Relaxed point defects in KNaTe2B2O10 (C2)

Each is one defect in a periodic cell, named by the atoms that it adds and removes. Nearby atoms may have rearranged, and its site needn't be the most stable one. Unless it was free, the lattice is the bulk crystal's, which may come from another functional.

One O vacancy (B12K6Na6O59Te12), relaxed in r2SCAN:
95
Lattice="6.509 -8.3337 0.0306 3.2204 8.3337 -6.2804 -3.2204 16.6675 6.2804" pbc="T T T"
K 6.291 5.328 -5.793
O 7.341 3.185 -5.265
O 3.881 7.604 -5.31
Te 5.526 8.296 -4.529
O 7.401 0.889 -4.103
O 4.258 4.658 -4.14
Na 8.46 -1.115 -3.95
B 7.614 2.33 -4.023
O 2.567 10.941 -3.941
O 5.799 6.614 -3.725
O 7.952 5.143 -3.444
B 4.74 5.698 -3.144
O 4.634 9.019 -3.039
O 6.794 2.83 -2.933
O 5.028 0.95 -2.785
O 3.631 6.4 -2.599
O 7.129 10.783 -2.472
Na 4.381 3.035 -2.374
Na 4.35 11.223 -2.446
O 3.76 14.832 -2.249
O 2.249 17.159 -2.157
O 5.445 4.945 -2.091
O 5.592 13.065 -2.083
Te 7.255 4.297 -1.805
Te 0.974 4.417 -1.763
Te 3.703 8.031 -1.488
Te 4.024 0.063 -1.403
Te 3.951 16.562 -1.434
O 2.634 3.895 -1.299
O 2.371 12.001 -1.341
K 0.903 9.513 -1.132
O 5.436 7.371 -1.021
O 1.069 6.202 -0.915
O 5.748 -0.555 -0.803
O 0.776 14.28 -0.84
O 4.279 9.862 -0.623
B 5.95 6.229 -0.45
K 6.745 9.284 -0.513
K 0.236 1.34 -0.397
O 4.34 1.673 -0.442
O 6.383 3.319 -0.296
B 0.08 6.881 -0.055
B 6.492 14.983 -0.092
B 3.208 19.172 -0.051
O 0.146 20.055 -0.083
O 0.246 3.721 -0.047
O 3.187 -0.668 0.127
O 3.197 16.011 0.223
B 3.641 10.498 0.389
B 3.545 2.194 0.543
O 3.482 7.517 0.477
O 5.346 5.61 0.628
K 2.785 13.643 0.598
O 5.556 14.094 0.601
O 5.613 -2.351 0.665
K 2.783 5.232 0.72
O 2.196 18.516 0.751
O 2.283 1.73 0.913
O 2.405 10.025 0.909
O 4.144 11.667 0.905
O 0.784 7.728 1.014
O 4.019 3.296 1.173
Te -0.671 12.216 1.444
O 0.749 16.219 1.415
Te -0.592 4.339 1.525
Te -0.671 20.751 1.48
Te 2.473 8.312 1.823
Te 2.373 16.902 1.775
O 0.944 12.761 2.01
O 4.075 0.591 2.289
O 0.985 4.809 2.382
O 4.202 8.992 2.434
O -0.562 10.53 2.404
O -0.528 19.086 2.444
Na -1.099 7.239 2.523
Na -1.086 15.39 2.522
O 2.657 6.652 2.791
O 4.739 13.356 2.793
O 2.882 15.249 2.776
O -1.514 13.174 3.016
B 4.878 1.516 3.161
B -1.613 18.353 3.173
O 1.586 9.063 3.308
B 1.685 5.761 3.408
Na 1.414 11.293 3.602
B 2.035 14.533 3.6
O 3.892 10.964 3.794
O 0.757 15.008 3.984
O 2.423 13.309 4.128
O -0.856 17.409 4.223
Te -2.331 12.51 4.592
O -0.57 11.798 5.242
O 2.474 7.589 5.384
O -2.172 14.268 5.413
O 0.984 9.987 5.552
